Relaxed structures from a DFT study of these cases:
- MoCl5 adsorbed on a full inhibitor layer of aniline (bound by aniline + OH* → C6H6N* + H2O; 3.6 per nm²) on wurtzite CoO(0001) with 5.7 bridging OH per nm² (a model of cobalt's native oxide)
- the reaction MoCl5 → MoCl4* + Cl* at a full inhibitor layer of aniline (bound by aniline + OH* → C6H6N* + H2O; 3.6 per nm²) on wurtzite CoO(0001) with 5.7 bridging OH per nm² (a model of cobalt's native oxide)
- the reaction MoCl5 → MoCl5* (between the inhibitors) at a full inhibitor layer of aniline (bound by aniline + OH* → C6H6N* + H2O; 3.6 per nm²) on wurtzite CoO(0001) with 5.7 bridging OH per nm² (a model of cobalt's native oxide)
- the reaction [C6H5N]H* + MoCl5 → [C6H5N]MoCl4* + HCl at a full inhibitor layer of aniline (bound by aniline + OH* → C6H6N* + H2O; 3.6 per nm²) on wurtzite CoO(0001) with 5.7 bridging OH per nm² (a model of cobalt's native oxide)
- MoCl5 adsorbed on a full inhibitor layer of aniline (bound by aniline + OH* → C6H6N* + H2O; 3.6 per nm²), less one molecule per cell, on wurtzite CoO(0001) with 5.7 bridging OH per nm² (a model of cobalt's native oxide)
- the reaction MoCl5 → MoCl4* + Cl* at a full inhibitor layer of aniline (bound by aniline + OH* → C6H6N* + H2O; 3.6 per nm²), less one molecule per cell, on wurtzite CoO(0001) with 5.7 bridging OH per nm² (a model of cobalt's native oxide)
- the reaction [C6H6N]* + MoCl5 → Cl* + [C6H6N]MoCl4 at a full inhibitor layer of aniline (bound by aniline + OH* → C6H6N* + H2O; 3.6 per nm²), less one molecule per cell, on wurtzite CoO(0001) with 5.7 bridging OH per nm² (a model of cobalt's native oxide)

They can include metastable forms and reference structures, such as a clean host or a free molecule. Learned potentials proposed many of the starting structures, and made any amorphous part.

A slab (C24Cl5Co48H36MoN4O52, net moment 1.3 μB), relaxed in r2SCAN+rVV10 with the first 40 atoms held:
170
Lattice="12.7368 0 0 -6.3684 11.0304 0 0 0 27.5" pbc="T T F"
H 1.754 0.906 6
H 8.122 0.905 6.001
H 0.161 3.662 6
H 6.529 3.664 6.001
H -1.429 6.42 6.001
H 4.937 6.42 6
H -3.023 9.176 6.001
H 3.343 9.177 6.001
O 1.616 0.841 6.953
O 7.983 0.842 6.953
O 4.662 0.851 7.036
O 11.029 0.853 7.035
O 0.023 3.599 6.952
O 3.07 3.609 7.035
O 6.391 3.6 6.953
O 9.437 3.61 7.036
O -1.568 6.356 6.953
O 1.477 6.366 7.035
O 4.799 6.357 6.953
O 7.845 6.368 7.035
O -3.161 9.113 6.953
O -0.115 9.124 7.035
O 3.206 9.114 6.953
O 6.253 9.125 7.036
Co -0.131 1.685 7.573
Co 6.237 1.686 7.574
Co -1.722 4.443 7.574
Co 4.645 4.444 7.574
Co -3.314 7.199 7.574
Co 3.053 7.201 7.574
Co -4.906 9.958 7.574
Co 1.461 9.959 7.574
Co 3.227 1.888 7.74
Co 9.595 1.89 7.74
Co 1.635 4.645 7.739
Co 8.002 4.647 7.74
Co 0.044 7.403 7.741
Co 6.411 7.405 7.739
Co -1.549 10.16 7.74
Co 4.818 10.162 7.739
O -0.046 1.847 9.539
O 6.386 1.871 9.497
O 4.672 4.511 9.54
O 3.207 7.321 9.483
O -3.178 7.362 9.548
O -4.774 10.149 9.542
O 1.488 10.058 9.523
O -1.67 4.593 9.559
O 3.132 1.821 9.708
O 9.524 1.855 9.661
O 1.575 4.567 9.678
O 7.915 4.628 9.675
O -0.068 7.335 9.714
O 6.338 7.384 9.678
O -1.58 10.09 9.702
O 4.781 10.114 9.652
Co 3.135 9.175 10.061
Co 4.809 0.949 10.227
Co 7.929 0.877 10.158
Co -0.076 3.683 10.218
Co 6.302 3.683 10.215
Co 1.599 6.446 10.207
Co 4.754 6.355 10.159
Co 1.5 0.921 10.304
Co 11.11 0.927 10.296
Co -1.669 6.392 10.347
Co 7.962 6.484 10.285
Co -3.228 9.191 10.262
Co 6.393 9.248 10.328
Co 3.123 3.653 10.426
Co 9.485 3.682 10.366
Co -0.02 9.161 10.442
O 8.011 0.718 12.039
O 3.181 9.061 11.95
O 6.346 3.678 12.146
O 4.857 6.22 12.083
O 1.761 6.506 12.121
O 11.046 0.822 12.193
O 4.965 1.061 12.154
O 0.025 3.738 12.169
O 7.939 6.576 12.237
O -3.147 9.166 12.205
O 1.444 0.997 12.298
O 9.307 3.637 12.283
O -1.642 6.286 12.344
O 6.466 9.329 12.258
O 3.005 3.649 12.433
O -0.036 9.1 12.474
Co 3.377 7.337 12.702
Co 3.188 1.753 12.801
Co -0.206 1.891 12.775
Co 6.633 1.858 12.766
Co -1.715 4.375 12.812
Co 6.275 7.423 12.757
Co 1.712 9.978 12.797
Co -1.615 10.229 12.824
Co 4.73 4.479 12.868
Co 7.829 4.738 12.896
Co 0.051 7.163 12.925
Co 4.69 10.009 12.912
Co 1.455 4.776 13.007
Co -3.179 7.374 12.989
Co -4.669 10.201 13.054
Co 9.438 1.613 13.263
O 3.456 0.189 14.011
O 11.093 2.677 14.044
O 4.751 8.094 13.958
O 3.13 10.709 14.056
N 7.759 2.135 14.421
H 5.545 3.111 14.549
N 0.815 6.093 14.478
H 7.148 8.418 14.525
H 0.333 10.713 14.539
H 1.7 6.582 14.634
H 7.917 3.11 14.69
N 7.301 5.162 14.722
N -3.104 7.604 14.913
H 4.626 8.191 14.918
H 3.37 0.145 14.972
H -1.508 2.613 14.998
C 5.146 4.036 14.966
C -4.954 9.135 15.042
H 3.137 10.514 15.011
H -1.364 4.679 15.136
H 7.867 5.891 15.156
H 6.211 10.605 15.216
C 6.086 5.062 15.322
H 3.243 3.119 15.386
H -2.308 7.249 15.437
C 6.864 0.147 15.512
C -3.7 8.652 15.528
C -5.528 10.315 15.539
C 7.414 1.434 15.579
C 3.896 3.956 15.621
C 0.175 6.049 15.736
C -0.969 5.277 15.95
C 5.681 5.972 16.328
C 1.5 0.031 16.51
C 3.524 4.88 16.57
H 6.367 6.757 16.633
C -3.147 9.343 16.633
H -0.214 9.465 16.568
H 1.545 7.435 16.663
Cl 3.598 9.18 16.731
C 0.16 10.477 16.656
C 7.568 2.014 16.849
C 0.659 6.821 16.802
H 1.08 0.955 16.884
Cl 10.985 1.247 16.933
H 7.981 3.015 16.921
C 4.447 5.877 16.932
H 2.563 4.817 17.063
H -2.256 8.943 17.103
C -3.704 10.527 17.082
C -1.608 5.267 17.184
H -2.486 4.647 17.322
H 4.19 6.596 17.701
H 3.137 0.022 17.904
C 6.689 0.033 17.908
C 7.2 1.325 17.993
C 0.017 6.811 18.032
C -1.121 6.034 18.235
Mo 4.851 10.512 18.42
Cl 6.298 8.764 18.559
H 0.42 7.412 18.84
H 0.063 10.516 18.806
H 7.332 1.791 18.962
H -1.612 6.017 19.199
Cl -0.229 0.807 19.823
Cl 3.149 10.278 19.856

A slab (C24Cl5Co48H36MoN4O52, net moment 3 μB), relaxed in r2SCAN+rVV10 with the first 40 atoms held:
170
Lattice="12.7368 0 0 -6.3684 11.0304 0 0 0 27.5" pbc="T T F"
H 1.754 0.906 6
H 8.122 0.905 6.001
H 0.161 3.662 6
H 6.529 3.664 6.001
H -1.429 6.42 6.001
H 4.937 6.42 6
H -3.023 9.176 6.001
H 3.343 9.177 6.001
O 1.616 0.841 6.953
O 7.983 0.842 6.953
O 4.662 0.851 7.036
O 11.029 0.853 7.035
O 0.023 3.599 6.952
O 3.07 3.609 7.035
O 6.391 3.6 6.953
O 9.437 3.61 7.036
O -1.568 6.356 6.953
O 1.477 6.366 7.035
O 4.799 6.357 6.953
O 7.845 6.368 7.035
O -3.161 9.113 6.953
O -0.115 9.124 7.035
O 3.206 9.114 6.953
O 6.253 9.125 7.036
Co -0.131 1.685 7.573
Co 6.237 1.686 7.574
Co -1.722 4.443 7.574
Co 4.645 4.444 7.574
Co -3.314 7.199 7.574
Co 3.053 7.201 7.574
Co -4.906 9.958 7.574
Co 1.461 9.959 7.574
Co 3.227 1.888 7.74
Co 9.595 1.89 7.74
Co 1.635 4.645 7.739
Co 8.002 4.647 7.74
Co 0.044 7.403 7.741
Co 6.411 7.405 7.739
Co -1.549 10.16 7.74
Co 4.818 10.162 7.739
O -0.099 1.855 9.542
O 6.323 1.853 9.516
O -1.7 4.578 9.545
O 4.685 4.555 9.528
O -3.142 7.358 9.512
O 3.222 7.358 9.489
O 1.524 10.049 9.526
O -4.801 10.099 9.525
O 3.147 1.832 9.681
O 9.541 1.839 9.69
O 1.518 4.562 9.672
O 7.929 4.593 9.685
O -0.016 7.361 9.698
O 6.364 7.384 9.678
O -1.546 10.136 9.708
O 4.836 10.164 9.693
Co 7.908 0.886 10.112
Co -3.201 9.201 10.146
Co 3.193 9.213 10.096
Co 1.494 0.92 10.168
Co -0.108 3.664 10.248
Co 6.287 3.677 10.197
Co -1.614 6.401 10.237
Co 1.635 6.435 10.219
Co 4.769 6.39 10.184
Co 7.984 6.473 10.237
Co 4.759 0.97 10.35
Co 9.474 3.649 10.401
Co 3.111 3.675 10.365
Co 0 9.179 10.445
Co 6.391 9.215 10.419
Co 11.109 0.944 10.474
O 7.889 0.731 12.01
O 3.24 9.137 11.988
O 1.44 0.867 12.079
O 6.337 3.678 12.138
O 4.896 6.251 12.107
O 1.788 6.455 12.117
O -3.111 9.102 12.077
O -0.133 3.762 12.215
O -1.511 6.373 12.211
O 8.113 6.546 12.153
O 4.767 1.059 12.303
O 3.023 3.658 12.309
O 11.033 0.97 12.401
O 9.301 3.602 12.421
O 6.442 9.149 12.367
Co -1.818 4.513 12.517
O -0.078 9.101 12.473
Co 3.401 7.359 12.647
Co 1.658 9.973 12.722
Co 6.488 1.836 12.758
Co 4.685 4.475 12.752
Co -4.688 10.118 12.784
Co -0.05 1.889 12.92
Co 7.767 4.769 12.921
Co -3.068 7.379 12.85
Co -1.694 10.205 12.859
Co 2.958 1.799 13.032
Co 0.144 7.169 12.969
Co 6.396 7.255 13.027
Co 1.437 4.664 13.125
Co 9.265 1.593 13.243
Co 4.704 10.014 13.176
O 4.653 8.078 14.033
O -3.237 10.923 14.024
O 1.403 2.718 14.126
O 2.936 10.689 14.087
N 7.571 2.103 14.438
H 5.521 3.503 14.434
H 1.903 6.696 14.399
N 6.97 5.772 14.472
N 1.035 6.158 14.504
H 0.016 10.75 14.47
H 7.766 3.057 14.743
N -2.627 7.245 14.695
H -1.828 6.641 14.888
Cl 6.188 10.964 14.881
H 7.66 6.313 14.993
H 4.575 7.972 14.988
H -4.828 8.73 14.991
H 2.801 10.59 15.037
H -3.332 10.824 14.979
H 1.3 2.556 15.072
C 5.108 4.303 15.057
Cl 10.627 2.619 15.207
C 5.916 5.429 15.319
C 6.587 0.122 15.463
C 7.221 1.369 15.578
H 3.439 3.098 15.671
C 4.006 4.002 15.868
H -0.238 4.288 15.898
C 0.781 6.165 15.89
C -3.094 7.778 15.869
C -4.27 8.553 15.908
H 1.763 8.056 16.208
C 5.578 6.226 16.428
C 0.116 5.108 16.51
H -0.669 9.476 16.455
C -0.168 10.43 16.578
H 6.198 7.085 16.665
C 1.252 7.221 16.683
Mo 11.421 1.117 16.784
C 7.466 1.858 16.869
C 3.666 4.819 16.929
H 7.959 2.817 16.989
H -1.52 6.954 17.084
C -2.42 7.552 17.089
C -4.733 9.081 17.103
H 7.093 9.664 17.101
C 4.475 5.925 17.208
Cl 3.976 10.144 17.198
Cl 0.822 1.68 17.411
H 2.805 4.598 17.547
C -0.051 5.092 17.89
C 0.079 10.931 17.854
C 7.081 1.131 17.987
H 4.234 6.563 18.05
C 1.087 7.203 18.059
C -2.89 8.086 18.274
C -4.049 8.858 18.295
H -0.561 4.257 18.354
Cl 10.483 2.176 18.615
H 1.468 8.029 18.649
C 0.439 6.133 18.672
H -0.228 10.369 18.727
H 7.289 1.533 18.971
H -2.344 7.893 19.191
H -4.42 9.278 19.221
H 0.315 6.11 19.748

A slab (C24Co48H36N4O52), relaxed in r2SCAN+rVV10 with the first 40 atoms held:
164
Lattice="12.7368 0 0 -6.3684 11.0304 0 0 0 27.5" pbc="T T F"
H 1.754 0.906 6
H 8.122 0.905 6.001
H 0.161 3.662 6
H 6.529 3.664 6.001
H -1.429 6.42 6.001
H 4.937 6.42 6
H -3.023 9.176 6.001
H 3.343 9.177 6.001
O 1.616 0.841 6.953
O 7.983 0.842 6.953
O 4.662 0.851 7.036
O 11.029 0.853 7.035
O 0.023 3.599 6.952
O 3.07 3.609 7.035
O 6.391 3.6 6.953
O 9.437 3.61 7.036
O -1.568 6.356 6.953
O 1.477 6.366 7.035
O 4.799 6.357 6.953
O 7.845 6.368 7.035
O -3.161 9.113 6.953
O -0.115 9.124 7.035
O 3.206 9.114 6.953
O 6.253 9.125 7.036
Co -0.131 1.685 7.573
Co 6.237 1.686 7.574
Co -1.722 4.443 7.574
Co 4.645 4.444 7.574
Co -3.314 7.199 7.574
Co 3.053 7.201 7.574
Co -4.906 9.958 7.574
Co 1.461 9.959 7.574
Co 3.227 1.888 7.74
Co 9.595 1.89 7.74
Co 1.635 4.645 7.739
Co 8.002 4.647 7.74
Co 0.044 7.403 7.741
Co 6.411 7.405 7.739
Co -1.549 10.16 7.74
Co 4.818 10.162 7.739
O -0.092 1.861 9.537
O 6.339 1.859 9.513
O -1.705 4.603 9.536
O 4.687 4.565 9.533
O 3.204 7.345 9.497
O -3.141 7.37 9.5
O 1.522 10.042 9.528
O -4.801 10.097 9.523
O 3.176 1.835 9.683
O 9.55 1.829 9.701
O 1.537 4.58 9.681
O 7.934 4.6 9.68
O -0.003 7.356 9.714
O 6.348 7.403 9.68
O -1.522 10.141 9.709
O 4.828 10.166 9.701
Co 1.514 0.924 10.129
Co 7.908 0.875 10.112
Co -3.181 9.206 10.138
Co 3.185 9.199 10.096
Co -0.108 3.689 10.206
Co 6.294 3.682 10.187
Co 4.762 6.403 10.191
Co 7.987 6.494 10.21
Co -1.624 6.426 10.269
Co 1.634 6.444 10.284
Co 4.787 0.968 10.362
Co 3.121 3.671 10.365
Co 9.487 3.658 10.369
Co 6.389 9.23 10.421
Co 11.129 0.95 10.465
Co 0.004 9.173 10.465
O 7.86 0.689 12.018
O 1.479 0.914 12.05
O 3.233 9.11 12.002
O 6.337 3.685 12.13
O 4.874 6.281 12.121
O 8.048 6.573 12.122
O -3.103 9.133 12.061
O -0.186 3.774 12.167
O 1.77 6.446 12.209
O 4.803 1.068 12.316
O 3.017 3.649 12.328
O -1.574 6.396 12.253
O 11.085 0.945 12.446
O 9.283 3.562 12.404
O 6.435 9.228 12.392
Co -1.888 4.551 12.484
O -0.068 9.081 12.51
Co 4.686 4.491 12.708
Co 3.377 7.353 12.728
Co 1.667 9.944 12.747
Co -4.641 10.161 12.703
Co -0.022 1.921 12.775
Co 6.515 1.855 12.772
Co 7.767 4.798 12.885
Co -1.681 10.198 12.867
Co 3.008 1.8 13.049
Co 0.087 7.14 12.994
Co 6.393 7.282 13.004
Co -3.153 7.421 12.954
Co 9.244 1.614 13.141
Co 1.409 4.628 13.073
Co 4.701 10.037 13.073
O 4.686 8.137 14.049
O -3.223 10.981 14.016
O 1.321 2.646 14.107
O 3.004 10.722 14.093
N 7.689 2.174 14.44
H 5.423 3.604 14.384
N 7.004 5.772 14.479
N 0.708 5.91 14.537
H 7.564 8.856 14.619
H 0.279 10.741 14.56
H 7.842 3.152 14.69
H -1.157 4.022 14.65
H 1.534 6.424 14.848
N -2.917 7.453 14.854
H 1.126 2.624 15.048
C 5.059 4.417 15.025
H 7.714 6.318 14.969
H 4.653 7.982 14.999
H 2.816 10.714 15.036
H -3.358 10.796 14.953
H -2.168 6.88 15.232
C 5.946 5.477 15.319
C 6.65 0.237 15.513
C 7.196 1.529 15.585
H 3.28 3.345 15.553
C -0.984 4.519 15.604
C -4.729 8.878 15.613
C -0.007 5.523 15.677
C 3.916 4.189 15.796
C -3.548 8.141 15.855
H 6.479 10.168 16.368
C 5.661 6.254 16.461
H -0.724 9.667 16.516
H 10.279 3.353 16.629
C -5.356 9.612 16.611
C -0.285 10.654 16.621
C -1.706 4.131 16.724
H 6.348 7.048 16.739
C 7.165 2.172 16.834
H 7.561 3.181 16.916
C 3.617 5.007 16.871
C 0.23 6.108 16.931
H 0.978 6.891 17.013
C 4.517 6.023 17.208
C -3.075 8.143 17.187
H -2.189 7.562 17.421
H 2.728 4.837 17.464
C 6.049 0.281 17.847
C 6.596 1.558 17.94
C -4.854 9.622 17.908
C -1.456 4.716 17.961
C -0.476 5.7 18.054
H 4.324 6.644 18.076
C -3.713 8.866 18.18
H -5.342 10.192 18.688
H -0.779 10.841 18.707
H -2.016 4.411 18.836
H 6.566 2.092 18.883
H -0.268 6.168 19.011
H -3.312 8.842 19.188

A slab (C24Co48H36N4O52), relaxed in r2SCAN+rVV10 with the first 40 atoms held:
164
Lattice="12.7368 0 0 -6.3684 11.0304 0 0 0 27.5" pbc="T T F"
H 1.754 0.906 6
H 8.122 0.905 6.001
H 0.161 3.662 6
H 6.529 3.664 6.001
H -1.429 6.42 6.001
H 4.937 6.42 6
H -3.023 9.176 6.001
H 3.343 9.177 6.001
O 1.616 0.841 6.953
O 7.983 0.842 6.953
O 4.662 0.851 7.036
O 11.029 0.853 7.035
O 0.023 3.599 6.952
O 3.07 3.609 7.035
O 6.391 3.6 6.953
O 9.437 3.61 7.036
O -1.568 6.356 6.953
O 1.477 6.366 7.035
O 4.799 6.357 6.953
O 7.845 6.368 7.035
O -3.161 9.113 6.953
O -0.115 9.124 7.035
O 3.206 9.114 6.953
O 6.253 9.125 7.036
Co -0.131 1.685 7.573
Co 6.237 1.686 7.574
Co -1.722 4.443 7.574
Co 4.645 4.444 7.574
Co -3.314 7.199 7.574
Co 3.053 7.201 7.574
Co -4.906 9.958 7.574
Co 1.461 9.959 7.574
Co 3.227 1.888 7.74
Co 9.595 1.89 7.74
Co 1.635 4.645 7.739
Co 8.002 4.647 7.74
Co 0.044 7.403 7.741
Co 6.411 7.405 7.739
Co -1.549 10.16 7.74
Co 4.818 10.162 7.739
O -0.052 1.839 9.54
O 6.369 1.88 9.501
O 4.714 4.526 9.529
O 3.188 7.345 9.491
O -3.195 7.363 9.536
O 1.498 10.047 9.524
O -4.767 10.111 9.513
O -1.689 4.598 9.554
O 3.164 1.839 9.682
O 9.56 1.84 9.692
O 1.577 4.572 9.681
O 7.948 4.611 9.697
O -0.032 7.335 9.715
O 6.348 7.4 9.68
O -1.567 10.1 9.708
O 4.78 10.185 9.68
Co 7.923 0.883 10.105
Co 4.748 6.374 10.114
Co 3.158 9.2 10.083
Co 1.539 0.905 10.199
Co -0.078 3.682 10.177
Co 6.321 3.68 10.241
Co -3.216 9.191 10.245
Co 4.8 0.958 10.271
Co -1.664 6.417 10.282
Co 1.618 6.435 10.264
Co 7.962 6.477 10.287
Co 6.384 9.276 10.316
Co 11.14 0.969 10.447
Co 3.154 3.664 10.398
Co 9.507 3.663 10.399
Co -0.016 9.162 10.437
O 7.898 0.687 12.005
O 4.829 6.229 12.044
O 3.221 9.09 11.984
O 1.55 0.844 12.125
O -0.111 3.719 12.121
O 4.862 1.054 12.199
O 6.371 3.664 12.187
O 1.755 6.435 12.194
O 7.893 6.551 12.249
O -3.167 9.151 12.183
O -1.648 6.385 12.267
O 6.407 9.356 12.256
O 11.103 0.982 12.42
O 9.375 3.563 12.377
O 3.078 3.659 12.359
O -0.062 9.077 12.481
Co -1.735 4.52 12.738
Co 3.362 7.328 12.695
Co 6.224 7.445 12.661
Co 1.673 9.946 12.74
Co 6.525 1.809 12.79
Co 0.039 1.876 12.761
Co 4.752 4.494 12.834
Co -1.654 10.22 12.825
Co 7.86 4.72 12.926
Co 0.06 7.137 12.903
Co 3.084 1.787 13.002
Co -3.215 7.375 12.97
Co 4.69 10.081 12.99
Co -4.682 10.155 13.024
Co 9.258 1.637 13.117
Co 1.446 4.614 13.057
O 4.74 8.123 13.962
O 3.406 0.106 14.073
O 1.341 2.643 14.103
O 3.049 10.723 14.062
H -0.96 3.719 14.358
N 7.652 2.077 14.464
N 0.587 5.871 14.48
H 7.194 8.337 14.451
H 7.742 3.065 14.715
H 5.49 3.325 14.661
H 0.332 10.599 14.698
N 7.468 5.13 14.816
H 1.328 6.398 14.942
N -3.061 7.626 14.898
H 4.79 7.848 14.886
H 1.231 2.462 15.041
C 5.189 4.311 15.02
H 2.883 10.688 15.009
H -3.033 11.022 15.027
C -1.256 4.441 15.132
C -4.99 9.043 15.066
H 8.104 5.832 15.194
H 3.153 3.706 15.325
H 6.064 10.362 15.294
C 6.236 5.241 15.35
C -0.372 5.503 15.413
H -2.219 7.343 15.389
C -3.708 8.622 15.536
C 6.917 0.059 15.645
C 7.383 1.384 15.646
C 3.9 4.458 15.561
C -5.668 10.126 15.639
H 9.817 3.254 15.765
C -2.28 4.095 16.009
C 5.893 6.266 16.279
C 3.583 5.517 16.393
C -0.532 6.162 16.644
H 6.671 6.955 16.593
C -3.196 9.325 16.657
C -5.091 10.855 16.672
H 2.586 5.619 16.805
C 4.611 6.395 16.772
H -0.002 9.368 16.776
C 0.339 10.396 16.828
C 7.552 2 16.9
H 7.846 3.044 16.927
H 0.153 6.966 16.902
H 0.766 0.673 17.107
H -2.245 9.017 17.075
C -2.453 4.793 17.195
C -3.865 10.415 17.188
C -1.556 5.81 17.513
H 4.398 7.196 17.475
H 9.485 4.532 17.878
H -3.416 10.945 18.022
C 7.32 1.31 18.08
C 0.548 11.008 18.059
H -1.661 6.342 18.452
H 7.458 1.818 19.027
H 0.384 10.468 18.983

A slab (C24Cl5Co48H36MoN4O52, net moment 1 μB), relaxed in r2SCAN+rVV10 with the first 40 atoms held:
170
Lattice="12.7368 0 0 -6.3684 11.0304 0 0 0 27.5" pbc="T T F"
H 1.754 0.906 6
H 8.122 0.905 6.001
H 0.161 3.662 6
H 6.529 3.664 6.001
H -1.429 6.42 6.001
H 4.937 6.42 6
H -3.023 9.176 6.001
H 3.343 9.177 6.001
O 1.616 0.841 6.953
O 7.983 0.842 6.953
O 4.662 0.851 7.036
O 11.029 0.853 7.035
O 0.023 3.599 6.952
O 3.07 3.609 7.035
O 6.391 3.6 6.953
O 9.437 3.61 7.036
O -1.568 6.356 6.953
O 1.477 6.366 7.035
O 4.799 6.357 6.953
O 7.845 6.368 7.035
O -3.161 9.113 6.953
O -0.115 9.124 7.035
O 3.206 9.114 6.953
O 6.253 9.125 7.036
Co -0.131 1.685 7.573
Co 6.237 1.686 7.574
Co -1.722 4.443 7.574
Co 4.645 4.444 7.574
Co -3.314 7.199 7.574
Co 3.053 7.201 7.574
Co -4.906 9.958 7.574
Co 1.461 9.959 7.574
Co 3.227 1.888 7.74
Co 9.595 1.89 7.74
Co 1.635 4.645 7.739
Co 8.002 4.647 7.74
Co 0.044 7.403 7.741
Co 6.411 7.405 7.739
Co -1.549 10.16 7.74
Co 4.818 10.162 7.739
O -0.066 1.856 9.529
O 6.331 1.862 9.505
O -3.119 7.385 9.511
O 3.204 7.414 9.518
O -4.814 10.107 9.544
O -1.665 4.554 9.554
O 4.645 4.574 9.557
O 1.522 10.018 9.551
O 3.141 1.813 9.697
O 9.488 1.862 9.652
O 1.534 4.558 9.679
O 7.885 4.597 9.653
O -0.062 7.318 9.681
O 6.327 7.33 9.669
O -1.595 10.102 9.7
O 4.782 10.096 9.698
Co 7.896 0.87 10.105
Co 1.482 0.911 10.235
Co 6.269 3.683 10.187
Co 1.605 6.449 10.161
Co 4.716 6.41 10.222
Co 8.012 6.475 10.16
Co 4.782 0.936 10.297
Co 11.089 0.951 10.272
Co -0.092 3.657 10.299
Co 9.471 3.694 10.35
Co -1.647 6.362 10.314
Co -3.234 9.191 10.259
Co 3.147 9.211 10.275
Co 6.387 9.169 10.343
Co 3.097 3.648 10.382
Co -0.043 9.136 10.394
O 7.964 0.746 12.006
O 6.292 3.72 12.129
O 1.773 6.557 12.065
O 8.155 6.563 12.063
O 1.424 0.982 12.172
O 4.914 1.033 12.242
O 10.953 0.963 12.189
O 0.016 3.671 12.248
O 4.815 6.378 12.194
O -3.24 9.186 12.197
O 9.242 3.701 12.27
O -1.542 6.214 12.258
O 6.399 9.055 12.313
O 3.21 9.311 12.276
O 2.982 3.618 12.399
O -0.164 9.028 12.394
Co 6.581 1.899 12.745
Co 4.648 4.539 12.7
Co 3.32 7.446 12.742
Co 1.462 10.033 12.71
Co 3.117 1.708 12.795
Co -1.734 4.367 12.844
Co 4.886 10.202 12.806
Co 1.458 4.779 12.947
Co 7.793 4.813 12.87
Co 6.502 7.18 12.852
Co -3.043 7.388 12.929
Co -1.703 10.184 12.905
Co -0.172 1.836 13.004
Co 0.046 7.112 12.954
Co -4.793 10.176 12.996
Co 9.361 1.79 13.069
O 3.209 0.093 14.034
O 10.972 2.783 14.075
H 5.43 3.615 14.268
N 7.821 1.979 14.412
N 6.951 5.834 14.41
N 0.992 6.043 14.452
H 1.795 6.672 14.511
H 1.808 10.309 14.521
Cl 6.243 10.981 14.617
N -2.546 7.095 14.73
O 3.68 7.79 14.734
H 7.835 2.846 14.946
C 5.047 4.393 14.939
H -1.866 6.361 14.918
H 7.64 6.365 14.945
H -4.445 8.906 14.931
C 0.819 10.677 14.876
H 3.247 0.066 14.997
H 10.842 2.725 15.033
C 7.081 1.035 15.132
H 3.655 8.664 15.19
C 5.912 5.462 15.264
H 4.171 7.191 15.328
H 0.048 8.706 15.287
H -0.091 3.798 15.38
H 3.325 3.219 15.467
C -0.052 9.767 15.489
C 3.946 4.067 15.742
C 0.657 5.761 15.8
C -3.15 7.491 15.901
C -4.151 8.478 15.89
C 6.155 1.433 16.115
O 3.631 10.117 16.094
C 0.098 4.534 16.156
H 6.126 2.476 16.406
C -1.016 10.197 16.386
C 5.647 6.154 16.463
H 1.429 7.626 16.566
C 5.31 0.522 16.72
C 0.956 6.682 16.814
H 6.306 6.961 16.77
C 3.684 4.78 16.895
H -1.675 9.484 16.864
H -5.516 9.689 17.01
Cl 9.656 2.074 17.09
C -4.754 8.921 17.057
H -2.055 6.157 17.192
C -2.811 6.933 17.15
C 4.564 5.802 17.261
H 4.622 0.866 17.485
C -0.163 4.234 17.489
H 2.832 4.538 17.517
Mo 3.744 10.825 17.622
H -0.586 3.271 17.743
C 0.692 6.384 18.143
Cl 12.229 0.574 18.185
H 4.394 6.357 18.175
C -3.422 7.374 18.313
C -4.392 8.376 18.284
C 0.13 5.158 18.487
Cl 1.707 10.792 18.684
H 0.942 7.113 18.905
Cl 4.298 8.927 18.882
H -4.871 8.719 19.192
H -3.136 6.926 19.258
H -0.073 4.919 19.524
